Relaxed surfaces of Sr2LuPt7P3 (I-4m2)

Miller indices refer to the conventional cell with roughly a = 4.1 Å, c = 27.7 Å. A slab's termination, or an adsorbate's site, needn't be the most stable one. Unless it was free, the lattice is the bulk crystal's, which may come from another functional.

A (116) slab (5 Lu, 15 P, 35 Pt and 10 Sr atoms), relaxed in r2SCAN:
65
Lattice="5.8438 0 0 0 16.2768 0 0 0 26.5734" pbc="T T F"
Pt 0.276 3.94 7.825
P 5.824 14.194 7.859
Sr 3.093 4.747 8.027
Sr 2.928 15.429 8.036
P 1.296 1.901 8.16
Lu 5.843 9.992 8.491
Pt 1.447 12.525 8.499
Pt 4.372 12.487 8.451
Pt 1.55 7.622 8.645
Pt 4.309 7.638 8.649
Pt 2.915 9.991 8.6
Pt 5.818 0.065 8.722
P 0.018 5.897 8.954
Pt 2.881 2.087 9.916
P 2.922 12.781 10.308
P 4.359 0.294 10.595
Sr 5.814 2.99 10.672
Pt 1.45 5.909 10.94
Pt 4.389 5.88 10.926
Lu 2.922 8.436 10.947
Pt 1.444 10.919 10.871
Pt 4.4 10.951 10.882
Sr 5.811 13.872 10.925
Pt 5.838 8.456 10.969
P 2.909 4.012 11.317
Pt 2.895 14.847 11.384
Pt 5.833 0.437 12.523
P 5.833 11.253 12.793
Sr 2.918 1.377 13.115
Pt 1.452 4.296 13.268
Pt 4.374 4.314 13.277
Pt 2.915 6.835 13.287
Lu 5.837 6.835 13.287
Pt 1.452 9.375 13.306
Pt 4.374 9.357 13.296
P 1.464 14.974 13.287
Sr 2.918 12.294 13.458
P 5.833 2.417 13.78
Pt 5.833 13.234 14.051
Pt 2.895 15.101 15.19
P 2.909 9.658 15.256
Lu 2.922 5.234 15.626
Pt 5.838 5.215 15.604
Pt 1.45 7.762 15.633
Pt 4.389 7.791 15.648
Sr 5.811 16.075 15.649
Pt 4.4 2.719 15.692
Pt 1.444 2.752 15.703
Sr 5.814 10.681 15.901
P 4.359 13.376 15.979
P 2.922 0.889 16.266
Pt 2.881 11.584 16.657
P 0.018 7.774 17.619
Pt 1.55 6.048 17.929
Pt 4.309 6.032 17.925
Pt 5.818 13.606 17.851
Pt 2.915 3.679 17.973
Pt 1.447 1.145 18.075
Pt 4.372 1.183 18.122
Lu 5.843 3.679 18.082
P 1.296 11.77 18.413
Sr 3.093 8.924 18.546
Sr 2.928 14.519 18.537
Pt 0.276 9.731 18.748
P 5.824 15.753 18.715

A (001) slab (1 Lu, 3 P, 7 Pt and 2 Sr atoms), relaxed in r2SCAN with the first 4 atoms held:
13
Lattice="4.1322 0 0 0 4.1322 0 0 0 27.8751" pbc="T T F"
Sr 2.066 2.066 12.253
P 0 0 13.493
Pt 2.066 0 14.785
Pt 0 2.066 14.821
Sr 0 0 7.752
Pt 2.066 2.066 8.936
P 0 2.066 9.928
Pt 0 0 11.108
Pt 0 0 16.815
Lu 2.066 2.066 16.86
Pt 2.066 0 18.897
Pt 0 2.066 18.897
P 0 0 20.075

A (118) slab (5 Lu, 15 P, 35 Pt and 10 Sr atoms), relaxed in r2SCAN with the first 24 atoms held:
65
Lattice="5.8438 0 0 2.9219 18.0194 0 0 0 25.9896" pbc="T T F"
P 1.461 0.481 11.253
Sr 2.922 3.162 11.618
Pt 2.922 16.668 11.611
Pt 1.461 6.036 12.148
Pt 4.383 6.064 12.172
P 5.844 12.981 12.308
P 5.844 4.105 12.422
Pt 2.922 8.543 12.365
Lu 5.844 8.543 12.365
Pt 4.383 11.023 12.559
Pt 7.305 11.051 12.582
Pt 2.922 0.419 13.119
Sr 2.922 13.925 13.112
P 7.305 16.605 13.477
Sr 5.844 1.266 13.842
Pt 5.844 14.773 13.835
Pt 4.383 4.141 14.372
Pt 1.461 4.169 14.395
P 2.922 11.086 14.532
P 2.922 2.21 14.646
Lu 2.922 6.648 14.589
Pt 5.844 6.648 14.589
Pt 7.305 9.128 14.783
Pt 4.383 9.155 14.806
Pt 4.3 9.913 7.84
Pt 7.396 9.911 7.836
Lu 5.843 12.272 7.93
P 5.852 8.184 7.978
Pt 2.919 12.295 8.038
P 5.833 16.598 7.99
Pt 4.396 14.8 8.271
Pt 7.292 14.837 8.326
Sr 2.956 17.76 8.426
Pt 3.2 4.361 8.873
P 4.283 2.352 9.001
Sr 6.045 5.105 9.037
Pt 2.894 0.512 9.276
Pt 1.446 7.923 9.941
Pt 4.435 7.908 9.935
P 2.936 14.853 10.142
P 2.949 6.133 10.245
Lu 2.929 10.429 10.182
Pt 5.85 10.448 10.199
Pt 4.398 12.943 10.416
Pt 7.298 12.911 10.389
Pt 5.828 2.345 10.772
Sr 5.841 15.841 10.946
Sr 5.835 11.945 15.339
Pt 2.879 16.547 15.444
P 4.307 14.66 15.696
Pt 2.878 12.765 16.185
Sr 5.846 17.339 16.217
Pt 1.422 2.22 16.463
Pt 4.404 2.246 16.506
Pt 2.917 4.78 16.732
Lu 5.842 4.76 16.834
P 5.868 8.892 16.756
P 5.825 0.419 16.876
Pt 1.547 7.15 16.96
Pt 4.315 7.133 16.952
Pt 5.761 14.301 17.424
Sr 3.141 9.96 17.805
Pt 6.167 10.693 18.1
P 7.27 12.715 18.1
Sr 2.893 15.308 18.307

A (114) slab (8 Lu, 24 P, 56 Pt and 16 Sr atoms), relaxed in r2SCAN:
104
Lattice="5.8438 0 0 0 29.8159 0 0 0 26.221" pbc="T T F"
P 5.734 15.238 7.593
P 4.413 4.445 7.721
Sr 0.11 1.859 7.888
Sr 2.603 16.717 7.939
P 2.994 0.678 7.984
Pt 5.442 17.368 8.321
Pt 2.965 2.903 8.563
Pt 4.3 13.833 8.69
Pt 1.35 13.859 8.722
Pt 1.529 28.898 8.81
Pt 4.455 28.939 8.848
Lu 5.758 11.378 9.143
Lu 3.003 26.443 9.204
Pt 2.836 11.391 9.276
Pt 0.076 26.466 9.301
Pt 5.806 5.153 9.372
Pt 3.298 20.298 9.486
Sr 0.274 21.147 9.538
Sr 2.828 6.269 9.564
Pt 1.444 9.077 9.718
Pt 4.254 9.082 9.711
Pt 1.474 24.13 9.688
Pt 4.558 24.121 9.683
P 4.373 18.337 10.128
P 3.033 22.448 10.241
P 1.438 3.495 10.279
P 5.785 7.32 10.306
P 2.847 14.467 10.457
P 0.065 29.505 10.597
Sr 5.754 15.657 10.906
Sr 2.933 0.839 11.063
Pt 2.861 16.738 11.134
Pt 1.374 12.767 11.321
Pt 4.349 12.792 11.337
Pt 0.011 1.892 11.381
Pt 4.445 27.739 11.422
Pt 1.557 27.772 11.43
Lu 2.869 10.322 11.822
Pt 5.791 10.349 11.831
Lu 0.089 25.283 11.841
Pt 3.006 25.306 11.847
Pt 0.06 18.856 11.92
Pt 2.911 3.924 12.142
Pt 4.347 7.808 12.244
Pt 1.56 22.745 12.189
Pt 4.465 22.763 12.191
Pt 1.398 7.835 12.262
Sr 2.991 19.833 12.47
Sr 5.807 4.962 12.555
P 0.083 20.992 12.925
P 2.877 6.095 13.011
P 1.462 17.184 13.002
P 4.384 2.323 13.219
P 5.799 13.413 13.21
P 3.005 28.332 13.296
Sr 2.885 14.545 13.666
Sr 0.069 29.491 13.751
Pt 1.425 11.7 13.977
Pt 4.32 11.672 13.959
Pt 1.543 26.561 14.03
Pt 4.482 26.578 14.032
Pt 5.833 15.584 14.079
Pt 2.982 0.651 14.301
Pt 2.869 9.159 14.39
Lu 5.791 9.185 14.399
Pt 0.084 24.017 14.374
Lu 3.011 24.041 14.38
Pt 2.933 17.615 14.84
Pt 1.524 21.585 14.799
Pt 4.479 21.551 14.791
Pt 1.427 6.715 14.884
Pt 4.296 6.741 14.9
Pt 5.783 2.769 15.087
Sr 0.011 18.669 15.158
Sr 2.832 3.851 15.315
P 2.987 19.818 15.624
P 5.769 5.04 15.764
P 2.863 12.188 15.915
P 4.36 16.013 15.942
P 0.111 26.876 15.98
P 1.451 1.17 16.093
Pt 1.332 10.426 16.51
Pt 4.366 10.431 16.503
Pt 1.636 25.202 16.538
Pt 4.396 25.193 16.533
Sr 5.75 13.238 16.657
Sr 3.196 28.176 16.683
Pt 0.376 29.026 16.735
Pt 2.884 14.355 16.849
Pt 5.758 8.116 16.945
Pt 2.998 22.857 16.92
Lu 0.081 22.881 17.017
Lu 2.836 8.129 17.078
Pt 1.533 20.385 17.373
Pt 4.451 20.425 17.411
Pt 4.272 5.648 17.499
Pt 1.378 5.675 17.531
Pt 0.043 16.604 17.658
Pt 2.52 2.139 17.9
P 0.072 18.829 18.237
Sr 5.525 2.79 18.282
Sr 3.032 17.648 18.333
P 1.491 15.062 18.5
P 2.813 4.27 18.628
